Relaxed surfaces of CaHfGeO5 (C2/c)

Miller indices refer to the conventional cell with roughly a = 6.9 Å, b = 9.2 Å, c = 7.5 Å, beta = 113.8°. A slab's termination, or an adsorbate's site, needn't be the most stable one. Unless it was free, the lattice is the bulk crystal's, which may come from another functional.

A (100) slab (8 Ca, 8 Ge, 8 Hf and 40 O atoms), relaxed in r2SCAN:
64
Lattice="7.4401 0 0 0 9.1037 0 0 0 26.6722" pbc="T T F"
O 4.662 3.982 7.603
O 0.942 5.122 7.603
O 7.034 2.036 8.149
O 3.314 7.068 8.149
O 1.954 0.656 8.233
O 5.674 8.448 8.233
Ca 1.775 3.139 8.46
Ca 5.495 5.965 8.46
Ge 5.567 2.936 8.604
Ge 1.847 6.167 8.604
Hf 0.015 0.128 8.768
Hf 3.735 8.976 8.768
O 4.487 1.728 9.357
O 0.767 7.376 9.357
O 6.273 4.056 9.791
O 2.552 5.048 9.791
O 7.214 0.493 10.702
O 3.494 8.61 10.702
O 1.701 2.636 10.961
O 5.421 6.467 10.961
Hf 2.341 4.499 11.712
Hf 6.061 4.605 11.712
Ca 4.429 1.554 11.8
Ge 0.519 1.671 11.813
O 4.209 3.779 11.849
O 0.489 5.325 11.849
Ge 4.24 7.433 11.813
Ca 0.709 7.55 11.8
O 6.638 2.638 12.437
O 2.918 6.466 12.437
O 1.328 0.596 12.917
O 5.048 8.507 12.917
O 2.042 3.955 13.756
O 5.762 5.148 13.756
O 4.172 1.914 14.235
O 0.452 7.19 14.235
O 6.602 0.773 14.824
O 2.882 8.33 14.824
Ge 2.851 2.881 14.859
Ca 6.382 2.998 14.872
Ca 2.662 6.105 14.872
Ge 6.571 6.222 14.859
Hf 1.029 0.053 14.96
Hf 4.749 9.051 14.96
O 1.669 1.916 15.711
O 5.389 7.188 15.711
O 3.596 4.058 15.97
O 7.316 5.045 15.97
O 4.538 0.496 16.881
O 0.818 8.607 16.881
O 6.324 2.824 17.315
O 2.604 6.28 17.315
Hf 3.355 4.424 17.904
Hf 7.075 4.68 17.904
Ge 5.243 1.616 18.068
Ge 1.523 7.488 18.068
Ca 1.596 1.413 18.212
Ca 5.316 7.691 18.212
O 1.417 3.896 18.439
O 5.137 5.208 18.439
O 3.777 2.516 18.524
O 0.057 6.588 18.524
O 6.148 0.57 19.069
O 2.428 8.534 19.069
